Relaxed structures: amorphous Co73B15Al12

A learned potential made each cell by melting and quenching, and DFT then relaxed it at 0 K.

A cell of the glass, with its volume free (12 Al, 15 B and 73 Co atoms), relaxed in r2SCAN:
100
Lattice="10.1393 0 0 0 10.1393 0 0 0 10.1393" pbc="T T T"
Co 9.842 0.576 0.267
Co 5.586 4.598 0.474
Co 7.67 6.182 0.492
B 6.725 2.701 0.57
Al 5.413 9.728 0.746
Co 8.678 2.384 0.928
Co 1.988 0.061 0.985
B 2.947 1.856 0.973
B 9.169 7.591 0.98
Co 7.83 9.178 0.957
Co 1.022 2.572 1.077
Co 1.824 7.444 1.096
Co 4.921 2.443 1.214
Al 1.506 4.922 1.26
Co 3.703 5.714 1.31
Co 9.278 4.522 1.411
Co 4.006 8.134 1.672
B 8.617 0.555 1.868
Co 6.765 1.168 1.948
Co 5.881 6.655 1.941
Co 7.115 3.999 2.122
Co 0.03 8.976 2.212
Co 3.073 3.356 2.412
Co 0.069 6.463 2.444
B 2.406 8.958 2.441
Co 3.944 0.602 2.516
B 2.103 1.532 2.507
Co 0.101 1.248 2.687
Co 7.944 7.494 2.678
Co 5.034 4.516 2.925
Co 5.964 8.903 3.146
Co 0.436 3.739 3.307
Co 8.302 2.505 3.464
Co 2.332 5.247 3.625
Co 8.585 5.259 3.619
Co 4.209 6.648 3.663
Co 1.744 7.589 3.688
Co 8.151 10.059 3.677
Co 1.853 0.051 3.879
Al 5.664 1.847 3.862
Co 6.498 6.232 4.12
Co 3.83 8.912 4.157
B 0.021 9.695 4.165
Co 2.137 2.409 4.396
Co 9.493 7.785 4.375
Co 6.769 3.935 4.747
Co 10.015 1.586 4.919
Co 0.475 5.92 5.047
Al 4.01 3.881 5.053
Co 3.809 0.96 5.246
Al 7.391 8.23 5.25
Al 9.248 3.779 5.536
Co 7.686 1.645 5.692
Co 5.127 7.721 5.683
Co 5.861 10.093 5.697
Al 2.849 6.491 5.849
Co 1.132 8.556 5.791
Co 1.722 4.083 5.863
Co 8.098 5.876 5.935
Co 9.091 9.829 5.864
Co 5.579 5.475 6.177
Al 1.621 0.747 6.289
Co 5.427 2.402 6.279
Co 3.375 8.971 6.613
Co 9.371 7.62 6.966
Co 0.435 2.62 7.201
Co 7.241 3.708 7.158
Co 3.116 2.387 7.326
Co 0.386 5.291 7.396
B 6.716 1.533 7.55
Co 3.74 4.671 7.508
Co 6.674 7.49 7.502
Co 7.561 9.803 7.535
B 3.244 0.41 7.844
Co 1.542 7.404 7.796
B 9.072 3.844 7.881
Co 4.179 7.033 7.889
B 1.823 9.395 7.883
Co 10.052 9.973 7.933
B 1.883 3.854 8.089
Al 5.284 9.531 8.142
Co 8.383 5.783 8.269
Co 8.697 1.862 8.4
Co 6.068 5.425 8.467
Al 5.292 2.975 8.685
Al 1.537 1.478 9.033
Co 8.34 8.004 9.104
Co 2.175 5.662 9.184
Co 3.206 8.938 9.309
B 8.411 10.058 9.267
Co 0.263 3.842 9.422
B 4.212 5.523 9.402
Co 6.729 1.086 9.546
Co 7.744 3.927 9.548
Co 3.964 1.109 9.584
Al 0.602 8.645 9.704
Co 3.132 3.579 9.897
Co 10.067 6.256 9.898
Co 5.533 7.401 9.858
B 3.48 7.104 9.98

A cell of the glass, with its volume free (12 Al, 15 B and 73 Co atoms), relaxed in r2SCAN:
100
Lattice="10.118 0 0 0 10.118 0 0 0 10.118" pbc="T T T"
Co 4.009 9.204 0.035
Co 4.732 2.821 0.277
B 3.721 4.759 0.31
Co 4.758 6.818 0.28
Co 1.746 5.155 0.61
Co 2.478 1.395 0.676
Co 7.227 6.53 0.831
B 8.848 2.844 0.866
Co 2.33 7.574 0.884
Al 8.542 0.531 0.999
Al 6.243 8.797 1.259
Co 6.838 2.532 1.355
Co 5.555 4.696 1.439
Co 8.211 4.551 1.644
Co 0.121 8.446 1.581
Co 4.507 0.872 1.715
Co 0.604 3.404 1.668
Co 10.112 6.137 1.778
B 2.089 9.52 1.79
Co 0.647 0.905 2.082
Al 3.103 3.308 2.221
Al 3.493 6.029 2.212
Co 8.249 8.742 2.632
Co 5.717 6.756 2.725
Al 4.033 8.663 2.67
Co 6.636 0.61 2.861
Co 8.766 2.189 2.868
Co 1.889 7.714 3.143
Al 8.032 6.468 3.22
Co 5.33 2.559 3.281
Co 1.657 5.177 3.392
Co 2.573 0.289 3.544
Co 6.91 4.316 3.482
Al 9.533 4.294 3.672
B 4.624 0.585 3.793
Co 0.137 9.28 3.793
Co 1.306 2.654 3.903
Co 4.549 4.709 3.858
B 10.107 1.129 4.018
Co 6.247 8.644 4.001
Co 8.217 0.286 4.524
Al 0.178 6.837 4.57
Co 3.519 2.306 4.724
Co 3.898 6.953 4.663
Co 7.369 2.552 4.787
Co 6.2 6.06 4.993
Co 8.13 7.884 5.166
Co 2.794 4.467 5.273
Al 2.12 8.687 5.329
Co 4.483 9.202 5.305
Co 5.766 1.072 5.423
Co 9.509 2.51 5.513
Co 8.33 5.216 5.511
Co 1.181 0.776 5.599
Co 5.653 3.766 5.736
Co 0.53 4.693 5.84
B 6.939 9.482 5.883
Al 9.676 9.313 6.195
Co 2.089 6.518 6.458
Al 3.329 0.695 6.57
Co 1.722 2.857 6.605
Co 5.94 7.683 6.57
Co 4.349 5.637 6.663
B 7.799 6.737 6.767
Co 7.861 0.952 6.928
B 10.01 1.288 7.03
Co 9.809 6.889 6.987
Co 7.74 3.343 7.058
Co 3.975 3.044 7.156
B 2.716 4.656 7.387
B 8.976 4.991 7.47
Co 6.622 5.349 7.475
Co 3.813 8.143 7.531
Co 7.896 8.635 7.59
Co 1.368 8.841 7.623
Al 5.596 9.977 7.674
Co 9.888 3.072 7.967
Co 5.926 2.363 8.15
Co 0.918 5.078 8.148
Co 1.597 1.179 8.225
B 5.031 6.616 8.269
B 9.716 8.327 8.419
Co 9.526 0.159 8.596
B 2.89 9.722 8.565
Co 4.902 4.588 8.846
Co 8.307 6.447 8.844
Co 3.929 1.262 8.913
Co 3.015 6.082 8.868
B 7.572 10.1 8.957
B 2.528 8.045 9.085
Co 6.155 8.092 9.061
Co 8.028 2.078 9.244
Co 2.457 3.36 9.233
Co 0.635 7.029 9.474
Co 7.132 4.226 9.573
Co 9.543 4.665 9.856
Co 6.041 0.689 9.996
Co 0.29 1.968 9.997
Co 1.258 9.548 9.995
Co 8.515 8.435 10.092

A cell of the glass, with its volume free (12 Al, 15 B and 73 Co atoms), relaxed in r2SCAN:
100
Lattice="10.1419 0 0 0 10.1419 0 0 0 10.1419" pbc="T T T"
B 6.649 1.484 -0.001
Co 1.252 6.06 0.065
Al 8.395 0.122 0.202
Co 0.288 3.759 0.165
Al 6.187 6.798 0.376
Co 0.697 9.87 0.407
Co 5.741 9.817 0.462
Co 8.722 5.337 0.591
Co 8.18 2.737 0.657
Co 4.083 3.323 0.667
Co 1.921 2.196 0.948
B 3.968 1.131 1.015
Co 4.02 5.725 1.104
Co 6.325 4.601 1.19
Co 7.813 8.139 1.391
B 3.864 9.455 1.377
Co 5.833 2.18 1.626
Co 0.034 7.42 1.634
Co 2.368 8.003 1.564
Co 9.914 1.578 1.71
B 0.366 5.449 1.756
Co 2.165 4.449 2.02
Co 5.044 8.022 2.074
Co 2.277 0.301 2.337
Co 9.432 9.545 2.329
Co 9.789 3.786 2.485
Co 4.933 0.333 2.748
Al 7.43 0.574 2.663
Co 8.443 6.007 2.786
Co 7.45 3.626 2.922
Co 3.587 2.327 2.975
Co 4.782 4.231 3.03
Co 6.116 6.139 3.122
Al 3.484 6.451 3.321
Co 1.332 2.425 3.365
B 0.433 0.503 3.487
B 9.456 7.782 3.52
Co 7.374 8.135 3.577
Co 1.166 8.721 3.647
Co 0.701 6.126 3.659
Co 3.503 8.822 3.757
Co 9.159 1.822 4.106
Co 6.137 2.07 4.08
B 5.322 7.876 4.056
Al 2.396 4.456 4.576
Al 9.048 4.481 4.613
Co 9.048 9.546 4.72
Co 6.142 9.724 4.651
Co 3.904 0.772 4.813
Co 6.338 4.6 4.94
Co 1.26 0.839 5.208
B 7.648 0.88 5.154
Co 4.445 3.119 5.247
Co 8.787 6.933 5.226
B 0.441 7.684 5.172
B 2.578 2.299 5.389
Co 2.335 6.862 5.414
Co 0.67 3.088 5.63
Co 6.422 7.011 5.563
Al 2.171 9.091 5.845
Co 7.744 2.789 5.929
Co 4.609 8.551 5.945
Co 4.277 5.65 6.062
Co 0.532 5.425 6.182
B 9.261 8.659 6.413
Al 5.769 1.329 6.459
Co 7.921 5.121 6.639
Al 9.413 1.176 6.688
Co 7.34 9.413 6.652
B 9.38 3.806 6.764
Co 3.363 0.868 7.024
B 1.568 1.939 7.03
Co 2.992 3.687 7.017
B 6.048 5.621 7.07
Co 0.521 7.577 7.244
Co 5.816 3.667 7.268
Co 8.106 7.305 7.467
Co 3.107 8.291 7.744
Al 2.355 6.009 7.813
Co 5.526 7.326 7.845
Co 1.301 0.042 7.907
Co 0.819 3.629 7.997
Al 5.122 9.622 8.17
Co 9.293 9.428 8.29
Co 7.371 1.156 8.358
Co 9.673 5.543 8.425
Co 8.472 3.427 8.497
B 4.197 3.332 8.661
Co 7.218 5.519 8.848
Co 2.471 2.075 8.896
Co 4.725 5.279 8.89
Co 7.1 8.567 9.117
Co 4.836 1.547 9.164
Co 10.074 1.65 9.232
Co 1.412 8.114 9.323
Co 6.253 3.356 9.49
Co 2.533 4.362 9.543
Co 9.21 7.51 9.636
Co 3.013 10.031 9.73
Al 3.887 7.684 9.859

A cell of the glass, with its volume free (12 Al, 15 B and 73 Co atoms), relaxed in r2SCAN:
100
Lattice="10.1292 0 0 0 10.1292 0 0 0 10.1292" pbc="T T T"
Co 5.96 0.132 0.046
Co 9.991 7.339 0.06
Co 6.054 7.726 0.302
Al 8.109 9.109 0.304
Co 9.885 0.605 0.459
Co 1.4 5.431 0.465
Co 7.665 1.955 0.624
Co 3.751 2.765 0.585
Al 4.004 9.068 0.814
Co 5.81 3.971 0.903
Co 9.609 4.12 0.94
B 5.649 1.926 0.964
Co 2.195 0.984 1.059
Co 7.543 5.746 1.131
B 5.396 5.973 1.095
B 0.514 2.245 1.212
B 7.715 3.78 1.519
Co 3.559 5.054 1.472
Co 2.072 7.218 1.716
Al 0.234 8.898 1.953
Co 4.54 0.931 2.169
Al 9.806 6.186 2.232
B 6.351 7.112 2.246
Co 6.151 9.151 2.249
Co 1.73 3.325 2.335
Co 4.401 7.314 2.261
Co 8.184 7.915 2.286
Co 8.187 0.311 2.46
Co 9.108 2.433 2.506
B 1.776 5.322 2.551
Co 2.569 9.371 2.669
Co 6.604 2.5 2.801
Co 0.649 0.878 2.952
Co 4.221 3.374 3.082
Co 5.78 5.227 3.064
Co 8.236 4.49 3.314
B 7.528 6.37 3.32
B 6.306 0.612 3.436
Co 2.804 1.507 3.793
Co 3.209 5.967 3.805
B 3.435 7.982 3.891
B 4.983 1.687 3.986
Co 0.603 5.033 4.204
Al 1.278 7.42 4.162
Co 4.616 9.63 4.203
Co 5.444 7.285 4.432
Al 7.498 8.927 4.421
Al 0.425 2.632 4.532
Co 9.076 6.815 4.535
Co 8.324 1.517 4.644
Co 2.488 3.828 4.733
Co 6.401 3.468 4.961
Co 2.235 9.56 4.973
Co 7.086 5.678 5.195
Al 10.021 9.908 5.16
Co 4.602 5.191 5.436
Co 6.188 1.05 5.468
Co 8.764 3.857 5.476
Co 4.255 2.66 5.588
Co 3.53 7.833 5.939
Co 2.122 5.8 6.113
Co 5.834 8.846 6.211
Al 2.044 1.616 6.287
Co 4.009 0.295 6.44
Co 0.656 7.922 6.404
Co 9.959 5.657 6.514
Co 8.315 7.626 6.625
Co 8.016 10.084 6.59
B 3.224 4.178 6.699
Co 9.714 1.734 6.835
Co 6.009 6.732 6.968
B 5.421 2.188 7.059
Co 7.466 2.559 7.19
Co 1.214 3.675 7.288
Co 5.473 4.167 7.336
B 9.242 3.773 7.389
Co 7.709 5.158 7.373
Co 2.19 9.325 7.49
Co 3.901 6.221 7.599
Co 5.917 0.451 7.794
Co 3.537 2.67 8.002
B 9.756 6.975 8.037
Al 9.85 9.265 8.298
Co 1.707 7.016 8.371
Co 4.512 8.472 8.371
Co 6.955 8.653 8.365
Co 1.255 1.116 8.561
Co 8.034 0.768 8.764
Co 2.816 4.767 8.869
Co 9.927 5.077 8.859
Al 3.678 0.654 9.124
Co 5.833 2.383 9.113
Co 7.981 6.742 9.077
Al 9.534 2.573 9.176
Co 5.715 5.699 9.206
B 4.628 3.967 9.286
Co 7.612 4.051 9.384
Co 1.609 3.101 9.864
Co 1.803 9 9.892
Co 3.601 6.831 9.98
